Relaxed structures: amorphous Si56Ba23Ge21 oxide

A learned potential made each cell by melting and quenching, and DFT then relaxed it at 0 K.

A cell of the glass, with its volume free (Ba8Ge8O64Si20), relaxed in r2SCAN+rVV10:
100
Lattice="11.3812 0 0 0 11.3812 0 0 0 11.3812" pbc="T T T"
O 10.399 1.853 0.088
O 5.829 10.21 0.116
O 3.595 3.237 0.303
O 5.131 1.092 0.529
O 3.676 9.382 0.527
Si 10.288 3.349 0.611
Si 4.324 11.016 0.573
O 8.765 3.937 0.656
O 9.653 9.792 0.761
Si 1.529 6.579 0.92
O 3.038 7.015 1.173
Ge 11.242 9.224 1.158
Si 7.347 3.405 1.302
O 1.465 5.034 1.365
O 5.654 7.457 1.358
O 1.323 10.33 1.406
O 0.435 7.569 1.614
O 7.539 2.062 2.129
O 10.973 3.379 2.139
O 6.777 4.603 2.214
Si 4.296 7.061 2.183
Ba 8.285 7.522 2.191
O 3.667 11.25 2.195
Ba 9.616 0.583 2.398
Si 2.176 10.783 2.716
Ge 1.049 4.188 2.794
O 4.511 5.635 2.905
O 10.807 9.563 3.011
O 1.277 0.661 3.272
O 2.29 3.03 3.282
O 4.138 8.213 3.277
Si 5.981 5.208 3.512
Ba 5.503 1.341 3.586
O 9.699 6.119 3.59
O 7.17 10.73 3.575
O 2.174 9.674 3.882
O 1.024 5.327 4.105
O 6.799 6.429 4.088
Si 1.859 1.812 4.266
O 5.7 3.955 4.557
Ge 11.011 6.269 4.619
Si 3.277 8.687 4.554
Si 10.583 9.251 4.554
O 8.98 8.861 4.754
Ge 7.718 10.092 5.049
O 3.023 1.106 5.154
O 0.709 2.438 5.22
O 11.367 7.955 5.157
O 2.729 7.405 5.368
O 4.331 9.598 5.434
O 10.766 10.63 5.423
O 8.371 0.017 6.035
Si 5.409 4.021 6.206
O 10.57 5.564 6.216
O 6.799 9.136 6.191
O 5.008 7.173 6.322
O 4.045 4.898 6.383
Ba 7.914 6.614 6.474
Si 5.256 8.754 6.482
O 5.091 2.448 6.583
Si 3.364 6.394 6.56
Si 9.891 11.364 6.641
Ge 2.703 0.205 6.744
O 1.916 10.112 6.66
O 10.288 1.57 6.783
Si 0.374 2.23 6.794
O 1.751 5.688 6.837
O 6.714 4.444 7.006
Si 0.344 5.196 7.31
O 1.563 1.41 7.535
O 4.128 0.261 7.744
O 0.264 3.599 7.655
Ba 0.372 8.671 8.042
O 4.998 9.122 8.036
O 10.138 10.695 8.041
Ge 5.294 1.521 8.098
O 3.226 7.071 8.072
O 6.892 1.122 8.563
O 11.126 5.872 8.679
O 8.988 8.267 8.727
Si 3.932 8.243 8.9
Ba 8.014 3.488 9.033
O 7.824 5.918 9.185
O 2.714 9.201 9.354
O 4.628 2.414 9.499
Si 8.448 7.228 9.814
Ba 8.343 10.576 9.858
O 4.781 7.591 10.106
Ba 1.79 2.448 10.243
Si 11.044 5.881 10.299
O 1.107 6.493 10.725
O 10.974 4.337 10.844
O 9.769 6.75 10.795
O 0.576 9.281 10.787
O 2.995 0.099 10.922
O 7.443 8.077 10.868
Ge 2.242 9.837 10.944
Si 4.895 2.532 11.143
O 6.381 3.251 11.345
Ge 5.712 8.446 11.29

A cell of the glass, with its volume free (Ba8Ge7O62Si20), relaxed in r2SCAN+rVV10:
97
Lattice="11.438 0 0 0 11.438 0 0 0 11.438" pbc="T T T"
O 6 3.305 0.198
Si 9.079 8.662 0.371
O 3.068 3.68 0.848
O 0.639 0.594 1.221
O 8.839 7.307 1.222
O 9.248 9.983 1.242
O 0.34 8.117 1.511
Ge 0 4.043 1.628
O 9.887 4.871 1.605
O 3.549 6.264 1.579
O 6.762 0.532 1.704
Ba 3.382 8.703 1.71
Si 2.981 4.856 1.981
O 5.767 9.455 2.142
Ba 7.691 2.915 2.151
O 1.329 4.906 2.364
Si 9.181 6.16 2.375
Si 11.378 1.05 2.552
O 11.137 2.696 2.689
Si 6.417 10.793 2.724
O 9.831 0.518 2.822
Si 9.328 10.423 2.799
O 7.885 5.67 3.113
Si 11.291 8.098 3.081
O 3.607 4.191 3.343
O 10.367 6.792 3.311
O 10.431 9.423 3.459
O 7.866 10.281 3.469
O 1.237 8.035 3.841
O 0.725 0.664 3.921
O 5.506 11.353 4.001
O 6.141 3.463 4.169
Ba 6.363 7.781 4.247
O 3.726 8.548 4.208
Si 4.736 4.086 4.521
Si 2.327 8.615 4.936
Ba 1.159 3.722 5.06
O 4.887 5.674 5.08
O 1.722 10.09 5.336
Si 1.239 0.173 5.368
Si 5.435 11.344 5.604
O 2.438 1.235 5.65
O 3.883 3.451 5.767
O 8.381 6.908 5.864
O 10.345 2.715 6.011
Ba 8.127 4.269 5.953
O 6.81 10.67 6.12
O 2.134 7.659 6.231
O 4.234 10.365 6.164
O 9.052 9.44 6.333
O 5.241 1.328 6.352
O 0.124 0.37 6.538
O 10.941 7.768 6.482
O 0.626 5.408 6.658
Si 9.347 7.862 6.669
Ge 3.604 1.963 6.776
Ge 4.826 5.843 6.837
O 8.954 0.62 6.864
Si 10.382 1.439 6.947
Si 0.831 6.933 6.928
Si 8.199 10.657 6.913
O 4.978 7.631 7.05
O 6.159 5.042 7.518
O 3.332 5.522 7.684
Ge 3.707 10.546 7.818
O 2.562 2.968 7.867
O 3.43 0.748 8.2
O 9.03 7.694 8.327
O 8.097 3.22 8.392
O 1.093 7.315 8.528
O 2.294 9.723 8.498
O 7.825 10.303 8.496
O 10.629 1.763 8.574
Si 5.005 8.158 8.581
Si 2.94 4.315 8.68
O 5.038 9.787 8.718
Ge 7.85 8.661 9.126
O 6.389 7.642 9.24
Si 2.174 8.259 9.221
Ge 9.431 2.841 9.413
O 3.692 7.674 9.419
O 10.279 4.472 9.526
O 1.59 4.669 9.481
O 4.168 4.065 9.732
Ba 6.94 4.957 9.861
Ba 1.468 1.128 10.323
Si 0.224 4.776 10.288
Ba 6.678 0.66 10.623
O 1.599 8.478 10.746
O 10.361 8.461 10.82
O 7.847 8.999 10.829
O 4.012 1.384 10.901
O 8.856 2.264 10.935
O 0.223 6.178 11.116
Ge 4.331 3.039 11.24
O 0.335 3.57 11.422
Si 0.272 7.764 11.376

A cell of the glass, with its volume free (Ba9Ge8O65Si20), relaxed in r2SCAN+rVV10:
102
Lattice="11.5001 0 0 0 11.5001 0 0 0 11.5001" pbc="T T T"
Ge 6.896 6.47 0.021
O 11.149 7.199 0.239
O 4.3 1.463 0.449
O 7.235 4.753 0.522
O 9.867 5.008 0.537
O 4.891 10.45 0.473
Si 5.511 0.47 0.649
O 10.888 9.786 0.569
Si 8.604 3.998 0.804
Si 10.379 11.301 0.861
Si 0.067 8.437 1.143
Ge 5.539 8.899 1.067
O 1.684 8.513 1.198
Si 2.925 7.382 1.251
O 8.903 11.444 1.452
O 0.06 0.443 1.791
O 6.484 6.876 1.766
O 4.129 8.291 1.914
O 6.941 9.348 2.015
O 6.321 0.544 2.106
O 4.553 4.43 2.228
O 8.66 3.535 2.351
O 2.431 6.402 2.508
O 11.036 8.116 2.647
Ge 7.793 10.736 2.619
Ba 11.258 3.633 3.245
Si 7.167 6.745 3.24
O 8.746 7.13 3.224
Ge 3.543 5.214 3.293
Si 0.33 0.333 3.463
O 1.792 1.147 3.539
O 9.084 9.758 3.53
Si 9.76 8.31 3.645
O 4.363 1.504 3.702
Si 7.918 3.816 3.799
O 7.116 5.23 3.792
Ge 6.075 1.168 4.01
O 6.709 2.783 4.04
O 0.435 10.363 4.021
O 10.729 1.278 4.127
O 7.399 11.48 4.179
O 2.539 4.108 4.272
O 6.408 7.674 4.329
Ba 1.573 8.118 4.425
Si 3.072 1.002 4.513
O 4.294 6.157 4.616
O 0.364 5.679 4.759
O 9.098 3.769 4.851
O 3.295 10.949 4.92
O 10.394 8.129 5.146
Si 5.166 7.341 5.333
O 4.186 8.661 5.321
Ge 1.532 4.8 5.659
O 5.794 1.078 5.848
Ba 9.544 11.245 5.794
O 2.876 1.784 5.959
Si 3.688 9.966 6.131
O 0.546 3.285 6.156
Ba 4.886 3.873 6.229
O 2.627 5.384 6.813
O 5.539 7.017 6.84
Si 10.394 7.92 6.79
O 0.572 0.326 6.872
Ge 1.373 1.904 6.887
O 2.315 9.465 6.867
Si 6.055 0.092 7.114
Ba 9.443 4.614 7.138
O 4.747 10.543 7.197
O 7.371 10.708 7.183
O 11.343 6.657 7.272
O 8.932 7.586 7.256
O 11.045 9.353 7.317
O 7.058 4.275 7.745
Ge 1.001 10.281 7.786
O 5.933 1.066 8.432
O 1.725 2.305 8.544
Ba 7.042 8.43 8.482
O 4.589 4.404 8.787
Ba 3.591 6.845 8.824
Si 0.282 6.308 8.853
O 0.829 4.754 8.952
Si 6.173 4.422 9.065
O 8.452 1.449 9.254
O 1.243 7.428 9.334
O 10.722 2.737 9.376
O 1.444 10.621 9.357
Si 0.814 3.238 9.566
O 10.295 6.099 9.583
Si 6.852 1.565 9.668
O 6.431 5.854 9.868
O 6.464 3.096 10.035
Si 9.669 1.86 10.257
O 10.437 0.59 10.928
O 6.65 0.631 10.974
O 1.383 2.981 11.021
Si 9.929 6.37 11.139
O 5.974 8.023 11.092
O 8.52 7.153 11.199
Ba 2.119 0.272 11.395
O 8.973 2.69 11.447
Ba 3.879 3.913 11.406
O 3.308 6.585 11.453

A cell of the glass, with its volume free (Ba8Ge7O62Si20), relaxed in r2SCAN+rVV10:
97
Lattice="11.4248 0 0 0 11.4248 0 0 0 11.4248" pbc="T T T"
O 9.225 4.013 0.124
Si 7.446 6.755 0.079
Ge 2.935 7.643 0.23
Si 7.61 3.777 0.321
O 4.072 9.052 0.329
Ba 2.074 4.335 0.388
O 6.913 5.253 0.392
O 2.653 11.407 0.542
Ba 9.451 10.4 0.83
Ge 1.368 1.301 1.068
Si 3.148 10.06 1.235
O 1.837 9.073 1.348
O 11.205 0.77 1.503
O 7.371 2.796 1.535
O 7.532 7.55 1.491
O 2.432 6.765 1.695
O 10.048 8.358 2.024
O 2.397 2.24 2.069
Ba 5.135 1.624 2.284
O 0.255 4.364 2.305
Si 8.847 7.492 2.547
O 3.984 10.391 2.605
Ba 9.697 2.622 2.664
O 9.357 5.943 2.838
Ge 1.569 8.095 2.897
O 8.026 11.33 2.863
Ge 11.033 5.557 3.32
O 0.861 9.598 3.5
Ba 4.015 5.634 3.803
O 0.605 6.922 3.767
O 5.442 3.582 3.879
O 8.15 8.007 3.94
O 3.107 8.291 3.887
Si 4.205 9.478 3.966
O 5.646 8.784 4.068
Si 8.572 11.18 4.335
O 9.915 10.27 4.476
O 0.62 0.416 4.689
Si 6.756 7.771 4.723
Si 0.073 10.296 4.665
O 9.015 1.266 4.858
O 10.598 4.727 4.885
O 6.257 6.286 4.865
O 4.125 10.564 5.176
O 5.593 1.463 5.262
Si 5.949 3.107 5.292
O 3.009 1.489 5.452
O 7.567 10.663 5.538
O 7.535 3.232 5.647
O 2.445 5.456 5.614
Si 4.329 0.617 5.804
Si 1.431 1.289 5.754
O 0.751 2.721 5.842
O 0.481 9.643 6.117
Si 11.146 3.923 6.174
O 7.142 8.206 6.301
Ge 8.664 1.932 6.451
O 5.187 3.957 6.515
Si 7.606 9.662 6.814
O 9.816 3.262 6.868
Ba 7.985 5.553 6.911
Si 1.955 5.506 7.093
O 1.447 0.447 7.19
O 0.446 4.857 7.279
O 4.577 0.509 7.408
O 9.792 0.735 7.351
Si 0.978 10.306 7.483
O 9.029 9.616 7.578
O 7.337 1.644 7.653
O 1.899 6.996 7.768
O 6.548 10.196 7.933
Si 4.573 4.296 7.974
O 2.989 4.607 8.053
Ge 6.202 0.446 8.178
O 2.271 9.577 8.158
Si 9.706 10.882 8.386
O 11.274 10.4 8.625
O 5.393 5.549 8.68
Si 2.571 8.066 8.744
O 4.815 2.971 8.863
O 4.198 7.889 8.852
O 9.144 4.86 8.959
Ba 2.932 0.787 9.53
Ba 10.288 2.446 9.571
Si 5.028 6.78 9.726
O 5.752 0.813 9.833
O 9.115 11.342 9.78
Si 5.574 2.436 10.218
O 1.931 7.97 10.24
O 7.038 3.095 10.352
Ge 9.87 5.392 10.427
O 6.404 7.35 10.374
O 0.121 5.193 10.538
O 1.173 1.998 10.849
O 4.01 6.336 10.94
O 8.961 6.833 10.922
O 4.528 2.544 11.391

A cell of the glass, with its volume free (Ba8Ge8O64Si20), relaxed in r2SCAN+rVV10:
100
Lattice="11.4939 0 0 0 11.4939 0 0 0 11.4939" pbc="T T T"
O 1.617 1.789 0.036
O 4.021 11.454 0.11
O 6.338 7.175 0.338
Si 6.882 3.813 0.45
O 11.114 8.06 0.704
Ba 8.616 0.163 0.816
O 3.649 6.764 0.771
O 10.753 2.765 0.853
O 6.375 10.392 0.942
O 11.235 0.12 1.145
Si 0.39 1.549 1.144
O 5.565 4.269 1.157
O 8.093 3.087 1.255
Ba 2.203 8.965 1.34
Ge 9.595 3.137 2.216
Si 10.294 8.215 2.152
O 9.471 9.586 2.262
O 9.313 6.996 2.442
O 2.212 4.335 2.52
O 2.187 11.053 2.528
O 0.894 1.999 2.631
Ba 7.089 8.561 2.857
O 9.811 4.657 2.977
O 4.321 8.499 3.03
Ba 4.645 5.618 3.119
O 9.381 1.731 3.196
O 0.084 8.245 3.211
Si 1.899 3.061 3.397
O 3.312 2.168 3.586
O 7.354 6.13 3.637
Ge 3.028 0.427 3.721
Si 8.962 5.877 3.82
Ba 11.062 11.154 3.81
O 4.499 11.029 4.128
Si 4.198 9.412 4.325
Si 0.019 7.458 4.689
O 1.281 6.462 4.774
O 10.035 6.828 4.8
O 1.131 3.08 4.908
O 2.75 9.301 5.034
O 1.881 0.391 5.117
O 8.704 4.81 5.237
O 3.219 4.908 5.29
O 5.403 8.931 5.343
Ba 7.97 2.138 5.37
O 8.946 11.258 5.415
O 0.328 8.683 5.771
Ge 1.624 1.84 6.071
Si 1.864 8.912 6.335
Ge 2.043 5.957 6.368
O 5.287 3.732 6.456
Si 3.655 3.95 6.547
O 3.146 2.42 6.681
Si 5.878 9.371 6.819
Ge 9.283 4.588 6.852
O 7.496 9.255 6.873
O 10.033 3.052 7.032
O 2.529 7.572 6.962
Ge 8.591 10.638 6.96
O 0.426 5.812 7.129
O 5.374 10.875 7.197
O 5.813 6.057 7.393
O 1.883 10.103 7.422
O 0.809 1.103 7.456
O 7.649 3.999 7.583
Si 6.138 4.492 7.613
O 2.939 4.898 7.669
O 7.636 0.378 7.876
O 5.239 8.478 7.99
O 9.961 10.282 7.954
O 9.563 5.685 8.223
Si 1.457 11.359 8.329
Si 6.116 0.147 8.428
O 5.481 1.606 8.623
Si 5.655 7.079 8.629
Ge 11.262 5.919 8.739
O 5.457 4.147 9.059
O 2.763 0.394 9.154
O 7.109 7.086 9.355
Si 10.293 10.795 9.471
O 0.429 10.899 9.485
O 11.242 7.505 9.574
Ba 9.617 3.097 9.693
Si 5.368 2.714 9.778
O 4.609 6.719 9.823
O 5.993 10.851 9.842
O 0.219 4.748 9.909
O 9.587 0.622 9.971
O 3.914 2.577 10.502
O 9.849 9.587 10.487
Ge 3.007 1.074 10.733
O 6.601 2.589 10.822
Si 7.529 6.593 10.836
Si 10.306 8.063 10.766
O 7.63 4.986 11.022
O 8.981 7.204 11.093
O 4.518 8.99 11.137
Si 4.761 7.377 11.318
Si 5.3 10.434 11.283
Ba 2.333 4.645 11.409

A cell of the glass, with its volume free (Ba8Ge7O62Si20), relaxed in r2SCAN+rVV10:
97
Lattice="11.4306 0 0 0 11.4306 0 0 0 11.4306" pbc="T T T"
O 2.062 4.991 0.014
O 10.876 5.775 0.004
O 11.309 2.121 0.073
O 9.011 8.257 0.061
O 9.71 11.415 0.065
O 4.705 5.205 0.227
O 5.96 2.285 0.309
O 8.712 2.471 0.256
Si 0.955 6.152 0.306
O 6.597 7.049 0.537
Si 9.992 1.434 0.648
O 7.292 4.535 0.582
Si 7.314 2.911 0.917
Si 6.07 5.59 0.953
Ba 2.143 1.382 1.254
O 0.327 9.287 1.519
O 0.942 6.394 1.923
O 6.822 11.418 1.959
Ba 8.876 10.006 2.099
O 9.925 1.283 2.3
O 7.273 2.602 2.496
O 5.974 5.526 2.54
Ba 9.821 5.729 2.633
O 2.116 10.909 2.749
Si 6.486 1.177 2.893
Si 1.137 9.709 2.936
O 4.917 1.765 2.962
O 3.251 6.029 3.056
Si 1.803 6.721 3.25
O 1.797 8.304 3.501
Si 10.296 1.939 3.741
O 0.509 2.019 3.718
O 8.826 7.791 3.723
Ge 4.791 5.752 3.814
O 11.276 10.083 3.892
O 2.828 2.802 3.997
O 9.67 3.378 4.02
Si 4.408 2.629 4.223
O 0.881 5.905 4.332
O 6.875 0.931 4.47
O 5.007 4.124 4.501
O 5.348 7.119 4.649
O 9.996 0.792 4.885
Si 1.546 2.367 4.903
Si 10.583 10.711 5.226
Si 8.781 8.235 5.264
O 9.248 9.81 5.464
O 4.796 1.882 5.615
Si 5.897 0.626 5.748
O 1.058 3.652 5.761
Si 1.373 5.254 5.756
O 5.226 10.628 5.759
O 1.958 1.228 5.936
Ba 7.97 3.647 5.936
O 7.363 8.04 6.016
O 2.882 5.619 6.06
O 9.914 7.36 6.058
Si 5.972 7.199 6.19
O 2.755 9.681 6.52
O 0.146 10.772 6.503
O 6.227 5.685 6.682
O 0.452 5.904 6.919
Ge 1.956 11.19 6.915
O 6.852 1.115 6.97
O 4.837 8.031 7.011
Si 10.331 6.344 7.225
Ge 4.548 9.836 7.298
Ba 4.391 4.1 7.383
O 9.437 5.048 7.364
O 3.814 0.156 7.848
O 6.217 9.988 8.013
Ba 2.319 7.491 8.118
O 8.543 2.394 8.422
Si 7.231 1.504 8.498
O 10.581 7.119 8.658
O 1.505 11.414 8.653
O 8.777 9.539 8.856
O 5.91 2.378 9.004
O 3.766 9.388 9.05
Ba 10.413 0.298 9.066
Si 7.233 10.054 9.195
O 3.529 5.55 9.267
O 7.433 0.238 9.495
Ge 3.071 10.936 9.493
O 8.094 7.006 9.65
Ge 9.664 8.214 9.715
Ba 9.345 4.5 9.864
O 11.118 9.254 10.053
Ge 4.912 2.008 10.398
O 3.609 3.182 10.423
O 6.758 9.226 10.521
O 4.033 0.546 10.631
Si 3.474 4.819 10.661
Si 7.503 7.841 10.917
O 1.551 7.527 11.038
O 2.063 10.458 11.021
Ge 0.921 9.18 11.298
